Relaxed crystal structures

CaZn3S4 (P63/mmc), relaxed in r2SCAN:
{"group": "P6_3/mmc", "cell": {"a": 3.673, "c": 24.363}, "sites": [["Ca", "2c", "1/3", "2/3", 0.25], ["Zn", "2a", 0, 0, 0], ["Zn", "4f", "1/3", "2/3", 0.6185], ["S", "4e", 0, 0, 0.1757], ["S", "4f", "1/3", "2/3", 0.059]]}

CaZn3S4 (P3m1), relaxed in r2SCAN:
{"group": "P3m1", "cell": {"a": 3.876, "c": 12.799}, "sites": [["S", "1a", 0, 0, 0], ["Ca", "1c", "2/3", "1/3", 0.1062], ["S", "1b", "1/3", "2/3", 0.2683], ["Zn", "1a", 0, 0, 0.3397], ["S", "1a", 0, 0, 0.5176], ["Zn", "1b", "1/3", "2/3", 0.5809], ["S", "1b", "1/3", "2/3", 0.7597], ["Zn", "1a", 0, 0, 0.8225]]}

CaZn3S4 (I-42m), relaxed in r2SCAN:
{"group": "I-42m", "cell": {"a": 5.659, "c": 11.007}, "sites": [["Ca", "2a", 0, 0, 0], ["Zn", "2b", 0, 0, 0.5], ["Zn", "4d", 0, 0.5, 0.25], ["S", "8i", 0.2759, 0.2759, 0.1364]]}

CaMg3S4 (I-42m), relaxed in r2SCAN:
{"group": "I-42m", "cell": {"a": 5.849, "c": 11.489}, "sites": [["Ca", "2a", 0, 0, 0], ["Mg", "2b", 0, 0, 0.5], ["Mg", "4d", 0, 0.5, 0.25], ["S", "8i", 0.2682, 0.2682, 0.133]]}

CaZn3S4 (Pmn21), relaxed in r2SCAN:
{"group": "Pmn2_1", "cell": {"a": 3.828, "b": 15.653, "c": 5.563}, "sites": [["Ca", "2a", 0, 0.0618, 0], ["S", "2a", 0, 0.0645, 0.511], ["Zn", "2a", 0, 0.2043, 0.3739], ["S", "2a", 0, 0.8009, 0.6092], ["S", "2a", 0, 0.3215, 0.6196], ["Zn", "2a", 0, 0.6813, 0.3665], ["Zn", "2a", 0, 0.4406, 0.3615], ["S", "2a", 0, 0.56, 0.616]]}

CaZn3S4 (Pmn21), relaxed in r2SCAN:
{"group": "Pmn2_1", "cell": {"a": 3.837, "b": 77.394, "c": 5.52}, "sites": [["Ca", "2a", 0, 0.0133, 0.0007], ["S", "2a", 0, 0.0134, 0.5007], ["Ca", "2a", 0, 0.9599, 0.0007], ["S", "2a", 0, 0.96, 0.5007], ["Ca", "2a", 0, 0.0667, 0.0006], ["S", "2a", 0, 0.0668, 0.5007], ["Ca", "2a", 0, 0.9063, 0], ["S", "2a", 0, 0.9066, 0.5006], ["Ca", "2a", 0, 0.1197, -0.0016], ["S", "2a", 0, 0.1197, 0.5082], ["Zn", "2a", 0, 0.1481, 0.3758], ["S", "2a", 0, 0.8528, 0.6086], ["Zn", "2a", 0, 0.8285, 0.3667], ["S", "2a", 0, 0.172, 0.6195], ["Zn", "2a", 0, 0.1962, 0.3615], ["S", "2a", 0, 0.8039, 0.6159], ["Zn", "2a", 0, 0.7796, 0.3628], ["S", "2a", 0, 0.2204, 0.616], ["Zn", "2a", 0, 0.2447, 0.3628], ["S", "2a", 0, 0.7553, 0.616], ["Zn", "2a", 0, 0.731, 0.3629], ["S", "2a", 0, 0.269, 0.616], ["Zn", "2a", 0, 0.2933, 0.3629], ["S", "2a", 0, 0.7067, 0.616], ["Zn", "2a", 0, 0.6823, 0.3629], ["S", "2a", 0, 0.3177, 0.616], ["Zn", "2a", 0, 0.342, 0.3629], ["S", "2a", 0, 0.658, 0.6161], ["Zn", "2a", 0, 0.6337, 0.3629], ["S", "2a", 0, 0.3663, 0.6161], ["Zn", "2a", 0, 0.3906, 0.3629], ["S", "2a", 0, 0.6094, 0.6161], ["Zn", "2a", 0, 0.5851, 0.3629], ["S", "2a", 0, 0.4149, 0.6161], ["Zn", "2a", 0, 0.4392, 0.3629], ["S", "2a", 0, 0.5608, 0.6161], ["Zn", "2a", 0, 0.5365, 0.3629], ["S", "2a", 0, 0.4635, 0.6161], ["Zn", "2a", 0, 0.4878, 0.3629], ["S", "2a", 0, 0.5122, 0.6161]]}

CaZn3S4 (P-421m), relaxed in r2SCAN:
{"group": "P-42_1m", "cell": {"a": 5.544, "c": 21.522}, "sites": [["Zn", "2a", 0, 0, 0], ["S", "4e", 0.2502, 0.7502, 0.0604], ["Zn", "2c", 0, 0.5, 0.1206], ["Zn", "2c", 0, 0.5, 0.879], ["S", "4e", 0.2506, 0.7506, 0.8188], ["Zn", "4d", 0, 0, 0.2418], ["S", "4e", 0.264, 0.764, 0.3024], ["Zn", "2c", 0, 0.5, 0.3388], ["S", "4e", 0.2749, 0.7749, 0.5681], ["Ca", "4e", 0.2755, 0.7755, 0.435]]}

CaZn3S4 (Cmc21), relaxed in r2SCAN:
{"group": "Cmc2_1", "cell": {"a": 3.728, "b": 28.308, "c": 6.258}, "sites": [["Zn", "4a", 0, 0.0375, 0], ["S", "4a", 0, 0.0388, 0.3746], ["Zn", "4a", 0, 0.5802, 0.5069], ["S", "4a", 0, 0.5821, 0.8789], ["S", "4a", 0, 0.6538, 0.3553], ["Ca", "4a", 0, 0.1557, 0.0347], ["Zn", "4a", 0, 0.7262, 0.5073], ["S", "4a", 0, 0.7277, 0.8802]]}

CaS (P63/mmc), relaxed in r2SCAN:
{"group": "P6_3/mmc", "cell": {"a": 3.925, "c": 7}, "sites": [["S", "2a", 0, 0, 0], ["Ca", "2c", "1/3", "2/3", 0.25]]}

CaZn3S4 (Pmn21), relaxed in r2SCAN:
{"group": "Pmn2_1", "cell": {"a": 3.833, "b": 31.1, "c": 5.534}, "sites": [["Ca", "2a", 0, 0.0341, 0], ["Ca", "2a", 0, 0.9017, -0.0014], ["Zn", "2a", 0, 0.2273, 0.3664], ["Zn", "2a", 0, 0.3489, 0.3625], ["Zn", "2a", 0, 0.4698, 0.3625], ["Zn", "2a", 0, 0.5907, 0.3625], ["Zn", "2a", 0, 0.7114, 0.3612], ["Zn", "2a", 0, 0.8308, 0.3752], ["S", "2a", 0, 0.0329, 0.5007], ["S", "2a", 0, 0.1669, 0.6085], ["S", "2a", 0, 0.2885, 0.6156], ["S", "2a", 0, 0.4093, 0.6156], ["S", "2a", 0, 0.5302, 0.6156], ["S", "2a", 0, 0.6511, 0.6157], ["S", "2a", 0, 0.7714, 0.6192], ["S", "2a", 0, 0.9014, 0.5083]]}

CaZn3S4 (Cmc21), no spin, relaxed in r2SCAN:
{"group": "Cmc2_1", "cell": {"a": 3.871, "b": 139.469, "c": 6.126}, "sites": [["Ca", "4a", 0, 0.2428, -0.0031], ["S", "4a", 0, 0.2427, 0.4969], ["Ca", "4a", 0, 0.2718, -0.003], ["S", "4a", 0, 0.2716, 0.4969], ["Ca", "4a", 0, 0.214, -0.0025], ["S", "4a", 0, 0.2137, 0.4966], ["Ca", "4a", 0, 0.3008, 0], ["S", "4a", 0, 0.3002, 0.4957], ["Ca", "4a", 0, 0.1852, 0.0086], ["S", "4a", 0, 0.184, 0.484], ["Zn", "4a", 0, 0.3263, 0.07], ["S", "4a", 0, 0.3276, 0.4413], ["Zn", "4a", 0, 0.3431, 0.5581], ["S", "4a", 0, 0.3419, 0.938], ["Zn", "4a", 0, 0.15, 0.5608], ["S", "4a", 0, 0.1492, 0.9391], ["Zn", "4a", 0, 0.1335, 0.0605], ["S", "4a", 0, 0.134, 0.44], ["Zn", "4a", 0, 0.3739, 0.06], ["S", "4a", 0, 0.3742, 0.4395], ["Zn", "4a", 0, 0.39, 0.5608], ["S", "4a", 0, 0.3898, 0.9402], ["Zn", "4a", 0, 0.1024, 0.5604], ["S", "4a", 0, 0.1023, 0.9399], ["Zn", "4a", 0, 0.0865, 0.0609], ["S", "4a", 0, 0.0865, 0.4403], ["Zn", "4a", 0, 0.4213, 0.0607], ["S", "4a", 0, 0.4212, 0.4402], ["Zn", "4a", 0, 0.4371, 0.561], ["S", "4a", 0, 0.4371, 0.9404], ["Zn", "4a", 0, 0.0551, 0.561], ["S", "4a", 0, 0.0552, 0.9403], ["Zn", "4a", 0, 0.0393, 0.0611], ["S", "4a", 0, 0.0392, 0.4405], ["Zn", "4a", 0, 0.4685, 0.0611], ["S", "4a", 0, 0.4684, 0.4405], ["Zn", "4a", 0, 0.4843, 0.5612], ["S", "4a", 0, 0.4844, 0.9405], ["Zn", "4a", 0, 0.0079, 0.5612], ["S", "4a", 0, 0.008, 0.9405]]}
